Relaxed surfaces of SBF7 (I-42m)

Miller indices refer to the conventional cell with roughly a = 13.3 Å, c = 8.5 Å. A slab's termination, or an adsorbate's site, needn't be the most stable one. Unless it was free, the lattice is the bulk crystal's, which may come from another functional.

A (110) slab (8 B, 56 F and 8 S atoms), relaxed in r2SCAN+rVV10:
72
Lattice="8.2247 0 0 4.1123 9.1966 0 0 0 30.1258" pbc="T T F"
F 1.833 0 6.789
F 7.074 1.144 7.233
F 11.186 8.052 7.233
F 5.127 0 7.533
B 1.962 0 8.141
S 6.542 0 8.118
F 2.653 1.148 8.598
F 6.766 8.049 8.598
F 0.691 0 8.781
F 5.551 1.827 9.318
F 9.368 3.224 9.303
F 5.255 5.972 9.303
F 9.663 7.369 9.318
S 1.691 2.357 10.447
F 3.108 2.927 10.438
F 6.352 3.656 10.443
F 10.464 5.541 10.443
F 7.22 6.269 10.438
S 5.803 6.839 10.447
F 7.512 1.676 10.469
B 6.239 2.292 10.464
B 10.351 6.904 10.464
F 3.399 7.52 10.469
F 5.551 1.857 11.616
F 9.383 3.23 11.595
F 5.271 5.966 11.595
F 9.664 7.34 11.616
F 0.721 0 12.143
F 2.684 1.148 12.305
F 6.796 8.048 12.305
B 1.998 0 12.755
S 6.546 0 12.831
F 5.131 0 13.403
F 7.088 1.147 13.697
F 11.2 8.049 13.697
F 1.885 0 14.119
F 5.997 0 16.006
F 2.976 1.147 16.429
F 7.088 8.049 16.429
F 1.019 0 16.723
S 2.434 0 17.295
B 6.11 0 17.371
F 6.796 1.148 17.821
F 10.909 8.048 17.821
F 4.833 0 17.983
F 1.439 1.857 18.51
F 5.271 3.23 18.531
F 9.383 5.966 18.531
F 5.551 7.34 18.51
F 3.399 1.676 19.657
B 2.126 2.292 19.661
S 5.803 2.357 19.679
F 7.22 2.927 19.688
F 2.239 3.656 19.682
F 6.352 5.541 19.682
F 3.108 6.269 19.688
S 9.916 6.839 19.679
B 6.239 6.904 19.661
F 7.512 7.52 19.657
F 1.439 1.827 20.808
F 5.255 3.224 20.823
F 9.368 5.972 20.823
F 5.551 7.369 20.808
F 4.803 0 21.344
F 6.766 1.148 21.528
F 10.878 8.049 21.528
S 2.43 0 22.008
B 6.075 0 21.985
F 1.015 0 22.592
F 2.961 1.144 22.893
F 7.074 8.052 22.893
F 5.946 0 23.337

A (210) slab (16 B, 112 F and 16 S atoms), relaxed in r2SCAN+rVV10:
144
Lattice="8.2247 0 0 0 29.0821 0 0 0 29.2777" pbc="T T F"
F 1.845 27.945 6.797
F 7.081 0.079 6.855
F 5.126 28.181 7.496
F 7.065 26.989 7.57
B 1.966 28.351 8.087
S 6.541 28.357 8.053
F 2.654 0.507 8.177
F 1.147 2.693 8.163
F 5.576 1.385 8.609
F 0.693 28.545 8.691
F 2.656 27.4 8.873
F 6.378 3.474 9.113
F 3.102 2.769 9.335
S 1.686 2.219 9.527
B 6.26 2.196 9.552
F 5.959 19.18 9.714
F 7.534 1.597 9.758
F 2.972 20.41 9.757
F 5.548 26.994 9.765
F 1.143 25.651 10.203
F 1.161 3.427 10.329
F 1.025 19.42 10.402
F 2.971 18.24 10.488
F 5.567 2.127 10.782
F 7.51 27.487 10.814
S 2.439 19.606 10.959
B 6.083 19.619 10.993
S 1.691 26.835 11.013
B 6.233 26.909 11
F 6.767 20.857 11.055
F 5.263 23.051 11.073
F 3.107 26.292 11.187
F 6.337 25.607 11.409
F 1.439 21.724 11.514
F 2.676 1.669 11.648
F 4.807 19.819 11.594
F 6.776 18.685 11.799
F 0.719 0.523 11.873
F 2.224 23.815 12.025
F 5.547 27.687 11.955
F 7.223 23.127 12.251
B 1.995 0.722 12.449
S 5.806 22.589 12.435
F 1.158 26.375 12.379
F 2.687 28.577 12.39
S 6.539 0.754 12.517
B 2.122 22.523 12.459
F 1.849 10.452 12.617
F 7.085 11.684 12.66
F 1.44 18.259 12.683
F 3.397 21.947 12.655
F 7.085 2.114 12.978
F 5.122 0.939 13.056
F 5.271 16.938 13.127
F 5.268 23.78 13.245
F 5.136 10.697 13.305
F 7.08 9.514 13.391
F 1.888 1.165 13.74
F 3.401 18.77 13.723
F 1.435 22.457 13.693
F 7.074 29.021 13.705
B 1.971 10.891 13.896
S 6.55 10.882 13.862
S 5.81 18.128 13.938
B 2.127 18.192 13.917
F 2.655 12.128 13.959
F 1.157 14.328 13.978
F 7.227 17.591 14.12
F 2.23 16.899 14.349
F 5.554 13.002 14.415
F 0.695 11.091 14.496
F 6.776 22.034 14.574
F 2.663 9.957 14.703
F 4.807 20.899 14.781
F 6.342 15.092 14.929
F 1.442 18.988 14.863
F 3.115 14.4 15.158
S 1.697 13.862 15.34
F 5.269 17.662 15.3
F 6.768 19.862 15.319
B 6.239 13.799 15.361
S 2.438 21.108 15.416
B 6.084 21.099 15.381
F 6 1.743 15.538
F 2.962 2.969 15.573
F 5.548 9.533 15.585
F 7.513 13.22 15.555
F 2.968 22.476 15.887
F 1.156 8.21 16.033
F 1.023 21.293 15.973
F 1.01 1.969 16.222
F 1.159 15.052 16.151
F 2.972 0.794 16.3
F 7.509 10.043 16.623
F 5.553 13.731 16.595
F 2.973 20.306 16.617
F 5.961 21.538 16.661
S 2.426 2.154 16.761
B 6.108 2.186 16.828
S 1.694 9.401 16.843
B 6.234 9.468 16.819
F 6.799 3.413 16.888
F 5.27 5.616 16.898
F 3.111 8.863 17.027
F 1.435 4.303 17.323
F 6.336 8.175 17.253
F 4.831 2.386 17.404
F 2.664 13.305 17.479
F 6.788 1.239 17.63
F 0.695 12.171 17.683
F 5.551 10.266 17.764
F 2.225 6.383 17.869
F 7.219 5.698 18.091
F 1.15 8.939 18.204
F 2.654 11.134 18.223
B 2.121 5.082 18.278
S 5.803 5.155 18.264
B 1.971 12.371 18.285
S 6.551 12.384 18.319
F 1.455 0.781 18.495
F 3.398 4.503 18.464
F 7.083 13.751 18.79
F 5.137 12.571 18.876
F 5.274 28.563 18.949
F 5.256 6.339 19.075
F 3.421 1.311 19.52
F 1.435 4.996 19.513
F 7.084 11.581 19.521
F 1.847 12.81 19.564
B 2.148 0.713 19.726
S 5.798 0.689 19.751
F 7.214 0.139 19.943
F 2.266 28.516 20.165
F 6.769 4.59 20.405
F 4.805 3.445 20.587
F 1.464 1.523 20.669
F 5.26 0.215 21.115
F 6.766 2.401 21.101
S 2.429 3.634 21.225
B 6.078 3.639 21.191
F 2.953 5.002 21.707
F 1.013 3.81 21.781
F 2.969 2.83 22.423
F 5.958 4.046 22.48

A (310) slab (12 B, 84 F and 12 S atoms), relaxed in r2SCAN+rVV10:
108
Lattice="8.2247 0 0 4.1123 20.5642 0 0 0 28.6297" pbc="T T F"
F 11.194 20.174 6.779
F 5.974 19.016 6.883
F 9.232 19.313 7.557
F 1.15 2.397 7.752
F 11.164 18.133 7.811
F 2.666 0.241 8.073
B 6.083 19.568 8.118
S 10.649 19.562 8.083
F 5.595 1.17 8.317
F 6.36 3.31 8.625
F 4.806 19.839 8.682
F 3.098 2.638 8.912
F 6.76 18.711 9.016
S 1.683 2.115 9.171
B 6.251 2.08 9.188
F 7.528 1.525 9.477
F 1.151 3.42 9.797
F 9.633 18.48 9.978
F 5.535 2.122 10.406
F 5.249 17.157 10.566
F 7.082 11.878 10.932
F 11.622 19.059 10.924
F 10.069 10.659 11.061
S 5.8 18.438 11.209
B 10.347 18.509 11.199
F 2.656 1.867 11.354
F 7.215 17.921 11.453
F 0.716 0.726 11.716
F 5.143 10.973 11.714
F 10.459 17.253 11.729
F 9.393 14.664 11.801
F 7.1 9.834 11.962
F 9.689 19.38 12.091
S 6.556 11.249 12.236
F 2.67 12.495 12.159
B 1.992 1.005 12.259
S 6.537 1.041 12.322
B 10.197 11.269 12.268
F 6.811 20.352 12.329
F 5.534 13.415 12.489
F 7.072 2.46 12.564
F 6.328 15.562 12.595
F 5.269 18.165 12.626
F 5.12 1.292 12.832
F 8.924 11.565 12.833
F 3.119 14.932 12.965
F 2.655 10.448 13.196
S 9.925 14.43 13.224
B 6.236 14.37 13.258
F 1.884 1.586 13.493
F 7.514 13.833 13.529
F 7.081 0.424 13.62
F 9.383 15.738 13.824
F 5.574 10.145 14.133
F 5.574 14.532 14.497
F 9.383 8.939 14.805
F 2.969 3.689 15.01
F 5.997 2.527 15.137
F 7.514 10.844 15.101
S 9.925 10.247 15.406
B 6.236 10.307 15.372
F 10.88 14.229 15.434
F 3.119 9.745 15.664
F 1.008 2.82 15.798
F 8.924 13.112 15.797
F 5.269 6.512 16.004
F 6.328 9.115 16.035
F 2.96 1.653 16.065
F 5.534 11.262 16.141
S 2.425 3.072 16.308
F 6.811 4.325 16.3
B 6.105 3.108 16.371
S 6.556 13.428 16.394
B 10.197 13.408 16.362
F 1.464 5.297 16.539
F 2.67 12.182 16.47
F 7.1 14.843 16.668
F 9.393 10.013 16.829
F 4.828 3.387 16.914
F 2.234 7.424 16.901
F 5.143 13.704 16.916
F 7.215 6.756 17.177
F 6.768 2.246 17.275
B 2.123 6.168 17.431
S 5.8 6.239 17.421
F 10.069 14.018 17.569
F 3.397 5.618 17.705
F 7.082 12.799 17.698
F 5.249 7.52 18.063
F 1.423 1.991 18.223
F 1.409 6.197 18.652
F 5.264 0.692 18.833
F 3.415 2.588 19.153
B 2.139 2.033 19.441
S 5.795 1.998 19.459
F 6.76 5.966 19.614
F 7.211 1.474 19.717
F 4.806 4.838 19.948
F 2.247 0.803 20.005
F 1.483 2.943 20.312
S 2.424 5.115 20.546
B 6.083 5.109 20.512
F 6.779 3.872 20.557
F 2.94 6.544 20.819
F 5.262 1.716 20.877
F 9.232 5.364 21.073
F 5.974 5.661 21.746
F 2.969 4.503 21.851

A (101) slab (8 B, 56 F and 8 S atoms), relaxed in r2SCAN+rVV10:
72
Lattice="10.0741 0 0 1.6787 9.9333 0 0 0 28.0123" pbc="T T F"
F 8.674 1.504 6.813
F 1.727 9.37 7.166
F 2.413 7.214 7.564
F 9.298 9.741 7.914
B 2.489 8.495 7.991
F 3.822 8.969 8.022
S 8.635 0.923 8.233
F 10.095 2.794 8.531
F 7.59 1.927 8.769
F 3.921 0.619 9.005
F 1.972 8.636 9.309
F 2.129 2.459 9.381
B 0.804 2.807 9.711
F 10.247 6.722 9.831
S 2.827 0.213 9.997
F 0.744 4.024 10.328
F 5.09 8.772 10.352
F 8.259 0.017 10.496
F 10.371 1.789 10.557
F 2.265 6.367 10.703
F 7.654 9.872 10.692
S 11.072 7.16 11.049
F 3.409 0.965 11.206
B 8.838 9.605 11.325
F 8.954 8.236 11.632
F 2.923 9.435 11.778
F 10.489 6.146 12.032
F 8.561 2.763 12.277
F 7.28 0.423 12.513
S 9.382 1.595 12.845
F 2.293 7.654 13.053
B 2.965 8.892 13.086
F 0.577 2.404 13.153
F 4.258 8.741 13.509
F 6.992 8.628 13.757
F 2.258 9.776 13.93
F 8.454 6.499 14.082
F 8.798 1.639 14.255
F 9.141 4.354 14.503
B 9.207 5.654 14.926
F 5.929 6.927 14.859
F 10.541 6.11 14.96
S 6.938 8.044 15.167
F 8.444 9.921 15.499
F 5.923 9.048 15.735
F 2.266 7.711 15.981
F 8.679 5.786 16.234
F 10.535 9.572 16.381
B 9.205 9.915 16.687
F 6.876 3.896 16.807
S 11.244 7.305 16.964
F 7.46 1.194 17.32
F 1.741 5.923 17.309
F 6.582 7.101 17.455
F 8.681 8.889 17.517
F 8.972 3.538 17.661
F 4.304 7.032 17.685
S 7.714 4.344 18.015
F 1.739 8.045 18.182
B 5.493 6.771 18.302
F 5.616 5.406 18.631
F 9.626 6.591 18.703
F 7.132 3.333 19.007
F 6.909 9.866 19.244
F 5.637 7.541 19.481
S 7.725 8.668 19.779
F 8.989 4.822 19.991
B 9.679 6.057 20.021
F 8.994 9.484 20.098
F 10.954 5.918 20.449
F 8.942 6.954 20.846
F 7.146 8.726 21.2

A (100) slab (8 B, 56 F and 8 S atoms), relaxed in r2SCAN+rVV10:
72
Lattice="8.2247 0 0 0 13.0059 0 0 0 26.2929" pbc="T T F"
F 1.148 1.468 6.797
F 7.076 11.538 6.797
F 6.373 2.567 7.281
F 1.852 10.439 7.281
F 5.57 0.478 7.787
F 3.097 2.066 7.817
F 5.128 10.94 7.817
F 2.654 12.527 7.787
S 1.682 1.654 8.23
S 6.543 11.352 8.23
B 6.257 1.629 8.256
B 1.968 11.376 8.256
F 1.151 3.091 8.407
F 7.073 9.915 8.407
F 7.531 1.19 8.709
F 0.694 11.816 8.709
F 5.566 2.13 9.383
F 2.658 10.876 9.383
F 2.662 2.121 10.378
F 5.562 10.885 10.378
F 0.709 1.187 11.09
F 7.516 11.819 11.09
F 7.076 3.104 11.356
F 1.149 9.902 11.356
B 1.985 1.624 11.516
B 6.239 11.382 11.516
S 6.532 1.681 11.552
S 1.693 11.325 11.552
F 5.114 2.085 11.946
F 3.111 10.921 11.946
F 2.68 0.498 12.004
F 5.545 12.508 12.004
F 1.875 2.59 12.479
F 6.349 10.416 12.479
F 7.063 1.486 12.981
F 1.162 11.52 12.981
F 2.95 5.017 13.312
F 5.274 7.989 13.312
F 5.988 3.913 13.814
F 2.237 9.093 13.814
F 1.001 4.418 14.347
F 6.792 6.005 14.289
F 1.432 7.001 14.289
F 7.223 8.588 14.347
S 2.42 4.822 14.741
S 5.805 8.184 14.741
B 6.097 4.879 14.776
B 2.127 8.126 14.776
F 2.963 3.399 14.937
F 5.261 9.607 14.937
F 4.821 5.316 15.203
F 3.403 7.69 15.203
F 6.775 4.382 15.915
F 1.45 8.624 15.915
F 1.454 4.373 16.909
F 6.771 8.633 16.909
F 3.419 5.313 17.584
F 4.806 7.693 17.584
F 5.263 3.412 17.886
F 2.961 9.594 17.886
B 2.144 4.873 18.037
B 6.08 8.132 18.037
S 5.794 4.849 18.063
S 2.431 8.157 18.063
F 7.209 4.437 18.476
F 1.458 6.025 18.506
F 6.766 6.981 18.506
F 1.015 8.569 18.476
F 2.261 3.936 19.012
F 5.964 9.07 19.012
F 5.261 5.035 19.496
F 2.964 7.971 19.496

A (321) slab (16 B, 112 F and 16 S atoms), relaxed in r2SCAN+rVV10 with the first 98 atoms held:
144
Lattice="10.0741 0 0 1.6807 20.9024 0 0 0 31.4239" pbc="T T F"
F 6.134 1.471 11.398
F 5.959 9.878 11.435
F 6.112 4.376 11.542
F 8.337 20.155 11.588
S 1.467 2.249 11.778
F 2.948 17.069 12.06
S 2.369 18.48 12.12
F 9.503 5.738 12.209
F 1.406 3.618 12.45
F 11.464 20.748 12.469
F 4.13 3.876 12.576
F 2.48 1.621 12.748
B 5.907 9.38 12.71
B 5.425 4.273 12.77
F 3.299 7.004 12.831
F 6.426 8.064 12.76
F 11.177 18.12 12.91
F 7.935 0.953 13.212
F 4.577 9.329 13.18
F 3.196 18.96 13.322
F 5.476 5.544 13.393
F 4.627 12.228 13.407
B 9.265 0.613 13.54
F 10.032 1.795 13.624
F 6.112 3.366 13.605
B 9.627 5.961 13.597
F 6.674 10.171 13.592
F 2.781 13.545 13.716
F 0.746 6.563 13.892
F 8.539 6.774 13.996
F 9.197 9.372 13.992
F 4.875 14.385 14.128
S 3.872 7.26 14.234
F 9.503 4.727 14.272
S 4.048 13.141 14.485
F 2.776 8.214 14.701
F 2.601 16.62 14.739
F 10.997 20.813 14.714
F 2.755 11.119 14.845
F 3.299 5.995 14.891
S 8.184 8.991 15.082
F 7.984 2.909 15.363
S 7.405 4.32 15.423
F 6.146 12.48 15.512
F 6.426 6.588 15.772
F 8.123 10.361 15.753
F 10.846 10.619 15.879
B 2.55 16.123 16.013
F 9.197 8.363 16.051
B 2.068 11.016 16.074
F 10.016 13.746 16.135
F 3.069 14.806 16.063
F 6.138 3.96 16.214
F 4.577 7.695 16.515
F 11.294 16.072 16.483
F 8.232 4.801 16.626
F 2.119 12.286 16.696
F 11.343 18.971 16.71
B 5.907 7.355 16.843
F 6.674 8.537 16.928
F 2.755 10.108 16.908
B 6.27 12.703 16.9
F 3.317 16.914 16.896
F 9.498 20.287 17.019
F 7.463 13.305 17.196
F 5.181 13.516 17.299
F 5.84 16.115 17.295
F 9.911 0.225 17.431
S 10.589 14.002 17.537
F 6.146 11.47 17.575
S 10.765 19.883 17.789
F 7.637 2.46 18.042
F 5.959 6.653 18.017
F 9.493 14.956 18.004
F 9.472 17.861 18.149
F 10.016 12.737 18.194
S 4.826 15.734 18.385
F 4.627 9.652 18.667
S 4.048 11.063 18.726
F 2.788 19.223 18.816
F 3.069 13.33 19.076
F 4.766 17.103 19.056
F 7.489 17.361 19.183
B 7.586 1.963 19.317
F 8.105 0.646 19.367
F 5.84 15.105 19.355
B 8.785 17.758 19.377
F 6.659 20.489 19.438
F 2.781 10.702 19.517
F 6.256 1.912 19.786
F 1.22 14.438 19.818
F 4.875 11.543 19.929
F 8.835 19.029 20
B 2.55 14.098 20.147
F 8.353 2.754 20.199
F 3.317 15.28 20.231
F 9.472 16.85 20.211
B 2.912 19.445 20.204
F 2.932 19.664 6.832
F 9.478 0.055 7.157
F 1.49 0.906 7.551
S 2.351 20.559 7.937
F 9.34 3.111 8.134
F 11.207 18.55 8.262
F 4.452 19.893 8.909
F 9.208 18.015 9.259
B 9.274 2.631 9.404
F 6.655 0.259 9.526
F 9.791 1.305 9.48
B 10.479 18.422 9.477
F 7.943 2.581 9.874
F 7.978 5.492 10.115
F 10.52 19.695 10.107
F 10.038 3.419 10.298
F 11.184 17.525 10.32
B 4.593 20.104 10.3
F 6.138 6.8 10.427
F 5.782 20.709 10.591
F 1.823 0.011 10.711
F 2.482 2.626 10.688
F 8.226 7.639 10.837
S 7.229 0.515 10.926
F 4.47 18.865 10.965
S 7.401 6.393 11.208
F 4.11 20.035 20.506
F 0.791 1.968 20.582
F 1.83 20.273 20.597
S 7.246 20.744 20.834
F 2.768 18.215 20.882
F 4.472 0.803 21.308
F 2.602 13.397 21.315
F 6.668 19.485 21.499
S 9.835 1.569 21.661
F 11.323 16.403 21.98
S 10.749 17.82 22.013
F 9.784 2.948 22.332
F 9.796 20.077 22.34
F 0.795 0.967 22.633
F 9.482 17.461 22.81
F 6.275 0.286 23.098
F 1.497 18.294 23.227
B 9.287 20.845 23.427
F 8.377 1.138 23.468
F 9.366 20.159 24.591

A (211) slab (12 B, 84 F and 12 S atoms), relaxed in r2SCAN+rVV10 with the first 68 atoms held:
108
Lattice="10.0741 0 0 -5.036 14.5402 0 0 0 31.0695" pbc="T T F"
S 7.23 0.446 11.225
F -0.042 3.427 11.262
F 6.305 10.493 11.337
F 2.48 2.558 11.469
F 7.984 5.473 11.549
F 1.621 13.605 11.578
S 5.727 11.854 11.716
F 6.134 1.269 11.897
F 6.138 6.684 12.149
S 1.467 1.94 12.445
F 4.46 11.323 12.404
F 4.748 13.982 12.571
F 6.112 4.065 12.698
F -1.842 7.41 12.741
S 7.405 6.116 12.806
F -3.52 12.048 12.996
F 2.48 1.108 13.246
F 1.406 3.121 13.409
F 7.935 0.352 13.546
F 4.13 3.343 13.591
F -0.571 5.24 13.657
F 5.959 9.447 13.844
B 4.229 14.487 13.788
B 5.425 3.686 13.871
F -0.042 1.078 14.139
F 6.112 2.612 14.477
F 3.299 6.331 14.55
F 6.426 7.38 14.721
F 5.476 4.782 14.766
F 4.28 13.536 14.772
B 5.907 8.673 14.972
B -0.447 5.141 15.059
F -0.571 3.787 15.436
F 4.577 8.517 15.418
F 0.746 5.661 15.483
F -1.536 5.843 15.632
S 3.872 6.262 15.974
F 6.674 9.243 16.011
F 7.984 1.768 16.086
F -0.877 8.374 16.218
F 3.299 4.881 16.327
F 4.627 11.288 16.298
S 7.405 3.129 16.465
F 2.776 7.085 16.646
F 2.781 12.5 16.898
F 6.138 2.598 17.153
S -1.89 7.755 17.193
F 6.426 5.258 17.32
F 2.755 9.881 17.446
F 4.875 13.225 17.49
S 4.048 11.932 17.555
F 8.232 3.323 17.745
F -0.877 6.923 17.995
F -1.951 8.937 18.158
F 4.577 6.168 18.295
F 0.772 9.159 18.34
F 6.146 11.055 18.405
B 5.907 5.762 18.537
F 7.637 0.722 18.593
B 2.068 9.502 18.62
F 6.674 6.894 18.888
F 2.755 8.428 19.226
F -0.058 12.147 19.299
F 5.959 4.811 19.521
F 2.119 10.598 19.514
F 3.069 13.195 19.47
B 2.55 14.489 19.721
B 6.27 10.957 19.808
F -3.787 14.209 6.836
F 9.473 0.851 7.449
F 1.484 1.593 8.025
F 4.493 12.796 7.976
S 0.667 0.287 8.116
F 2.492 12.051 8.823
F -2.268 13.958 8.91
F -0.751 3.605 9.088
B 3.763 12.396 9.13
F 4.467 11.331 9.746
F 6.66 0.516 9.802
F -0.289 1.547 9.997
F 3.804 13.494 10.032
B -0.808 2.854 10.219
B -2.124 13.853 10.312
F 7.936 2.698 10.674
F -2.244 12.497 10.685
F -0.935 14.381 10.729
F 1.823 0.009 10.896
F 6.132 9.604 20.188
F -2.61 11.469 20.237
F 1.226 14.331 20.179
F 5.184 11.667 20.379
S 0.528 12.067 20.718
F 8.365 0.511 20.762
F 4.615 7.583 20.834
F -4.242 14.19 20.971
F -0.055 10.69 21.069
S 4.04 8.953 21.195
F -0.564 12.897 21.4
F 2.774 8.418 21.89
S 4.792 13.56 21.923
F 3.081 11.074 22.038
F 4.863 9.135 22.484
F -4.257 12.744 22.737
F 9.778 0.208 22.892
F 1.227 11.965 23.021
B 2.563 11.573 23.267
F 3.317 12.738 23.577
F 2.65 10.644 24.248

A (001) slab (12 B, 84 F and 12 S atoms), relaxed in r2SCAN+rVV10:
108
Lattice="13.0059 0 0 0 13.0059 0 0 0 24.5135" pbc="T T F"
F 11.834 1.172 6.908
F 1.172 11.834 6.908
F 8.577 4.429 7.062
F 4.429 8.577 7.062
F 2.937 1.333 7.194
F 1.333 2.937 7.194
F 11.673 10.069 7.194
F 10.069 11.673 7.194
F 6.002 4.377 7.448
F 4.377 6.002 7.448
F 8.629 7.004 7.448
F 7.004 8.629 7.448
S 1.565 1.565 7.86
S 11.441 11.441 7.86
F 10.444 2.562 8.105
B 4.852 4.852 8.115
B 8.154 8.154 8.115
F 2.562 10.444 8.105
B 11.408 1.598 8.161
F 3.886 3.886 8.184
F 9.12 9.12 8.184
B 1.598 11.408 8.161
S 8.157 4.849 8.471
S 4.849 8.157 8.471
F 10.92 0.461 8.879
F 12.545 2.086 8.879
F 0.461 10.92 8.879
F 2.086 12.545 8.879
F 7.953 3.43 9.021
F 9.576 5.053 9.021
F 3.43 7.953 9.021
F 5.053 9.576 9.021
F 2.084 2.084 9.194
F 10.922 10.922 9.194
F 5.257 5.257 9.414
F 7.749 7.749 9.414
F 7.655 5.351 10.845
F 5.351 7.655 10.845
F 10.935 2.071 11.251
F 4.998 3.376 11.314
F 3.376 4.998 11.314
F 9.63 8.008 11.314
F 8.008 9.63 11.314
F 2.071 10.935 11.251
F 2.122 0.497 11.712
F 0.497 2.122 11.712
F 12.509 10.884 11.712
F 10.884 12.509 11.712
S 4.81 4.81 11.834
S 8.196 8.196 11.834
F 9.078 3.928 11.95
F 3.928 9.078 11.95
B 8.116 4.89 12.104
B 4.89 8.116 12.104
B 1.613 1.613 12.41
B 11.393 11.393 12.41
F 2.575 2.575 12.563
F 10.431 10.431 12.563
S 11.313 1.693 12.68
S 1.693 11.313 12.68
F 7 4.381 12.801
F 8.625 6.006 12.801
F 4.381 7 12.801
F 6.006 8.625 12.801
F 9.879 1.505 13.199
F 11.501 3.127 13.199
F 1.505 9.879 13.199
F 3.127 11.501 13.199
F 4.432 4.432 13.262
F 8.574 8.574 13.262
F 1.152 1.152 13.668
F 11.854 11.854 13.668
F 11.76 1.246 15.1
F 1.246 11.76 15.1
F 8.587 4.419 15.319
F 4.419 8.587 15.319
F 3.073 1.45 15.493
F 1.45 3.073 15.493
F 11.556 9.933 15.493
F 9.933 11.556 15.493
F 6.042 4.417 15.635
F 4.417 6.042 15.635
F 8.589 6.964 15.635
F 6.964 8.589 15.635
S 1.654 1.654 16.042
S 11.352 11.352 16.042
F 10.389 2.617 16.33
F 2.617 10.389 16.33
B 11.355 1.651 16.399
F 3.941 3.941 16.408
B 4.905 4.905 16.353
B 8.101 8.101 16.353
F 9.065 9.065 16.408
B 1.651 11.355 16.399
S 8.068 4.938 16.653
S 4.938 8.068 16.653
F 10.88 0.501 17.066
F 12.505 2.126 17.066
F 0.501 10.88 17.066
F 2.126 12.505 17.066
F 7.836 3.566 17.32
F 9.44 5.17 17.32
F 3.566 7.836 17.32
F 5.17 9.44 17.32
F 2.074 2.074 17.451
F 10.932 10.932 17.451
F 5.331 5.331 17.605
F 7.675 7.675 17.605

A (112) slab (12 B, 84 F and 12 S atoms), relaxed in r2SCAN+rVV10 with the first 60 atoms held:
108
Lattice="10.0741 0 0 0 18.3931 0 0 0 28.3353" pbc="T T F"
F 5.971 0 11.029
F 8.559 3.23 11.409
F 8.559 15.163 11.409
B 7.164 0 11.7
F 8.438 7.339 11.675
F 8.438 11.054 11.675
S 6.928 9.197 12.079
F 1.241 0 12.164
F 5.915 8.05 12.217
F 5.915 10.343 12.217
F 0.578 3.23 12.345
F 0.578 15.163 12.345
S 9.385 2.361 12.37
S 9.385 16.032 12.37
F 7.288 1.148 12.511
F 7.288 17.245 12.511
F 0.461 7.339 12.613
F 0.461 11.054 12.613
B 9.205 6.895 12.773
B 9.205 11.498 12.773
F 9.154 5.532 12.888
F 2.262 9.197 12.945
F 9.154 12.861 12.888
B 1.291 0 13.579
F 8.807 2.929 13.663
F 8.807 15.465 13.663
F 8.686 7.519 13.934
F 8.686 10.874 13.934
F 2.587 0 14.021
F 0.604 1.148 14.027
S 1.166 9.197 14.007
F 0.604 17.245 14.027
F 5.311 0 14.308
F 6.574 9.197 14.548
F 4.292 9.197 14.783
F 1.739 8.05 14.854
F 1.739 10.343 14.854
F 6.88 5.966 15.163
F 6.88 12.427 15.163
F 6.759 1.857 15.429
F 6.759 16.536 15.429
B 5.485 9.197 15.454
S 5.25 0 15.833
F 9.636 9.197 15.918
F 4.237 1.147 15.971
F 4.237 17.246 15.971
F 8.974 5.966 16.1
S 7.707 6.835 16.124
S 7.707 11.558 16.124
F 8.974 12.427 16.1
F 5.609 8.048 16.265
F 5.609 10.345 16.265
F 8.856 1.857 16.367
F 8.856 16.536 16.367
B 7.526 2.301 16.527
B 7.526 16.092 16.527
F 7.475 3.665 16.642
F 7.475 14.729 16.642
F 0.583 0 16.699
B 9.687 9.197 17.333
F 8.674 0 6.817
F 0.026 1.811 7.925
F 0.026 16.582 7.925
S 8.639 0 8.352
F 7.606 1.141 8.475
F 7.606 17.252 8.475
F 2.127 1.84 8.852
F 2.127 16.553 8.852
B 0.798 2.298 9.017
B 0.798 16.095 9.017
F 0.733 3.647 9.112
F 0.733 14.746 9.112
F 3.913 0 9.166
S 2.818 0 10.237
F 0.286 1.669 10.185
F 0.286 16.724 10.185
F 6.964 9.197 10.547
F 8.254 0 10.796
F 3.405 1.145 11.08
F 3.405 17.248 11.08
F 7.123 6.265 17.419
F 7.123 12.129 17.419
F 7.004 1.677 17.689
F 7.004 16.716 17.689
S 9.564 0 17.764
F 8.974 8.047 17.767
F 0.889 9.197 17.786
F 8.974 10.346 17.767
F 4.895 0 18.319
F 2.619 0 18.585
F 0.062 1.147 18.609
F 0.062 17.246 18.609
F 5.213 3.222 18.92
F 5.213 15.171 18.92
B 3.817 0 19.237
F 7.941 0 19.658
F 7.302 3.212 19.849
F 7.302 15.181 19.849
S 6.04 2.327 19.87
S 6.04 16.066 19.87
F 3.961 1.15 20.048
F 3.961 17.244 20.048
B 7.989 0 21.078
F 5.463 2.919 21.163
F 5.463 15.474 21.163
F 9.261 0 21.535
F 7.272 1.15 21.507
F 7.272 17.244 21.507
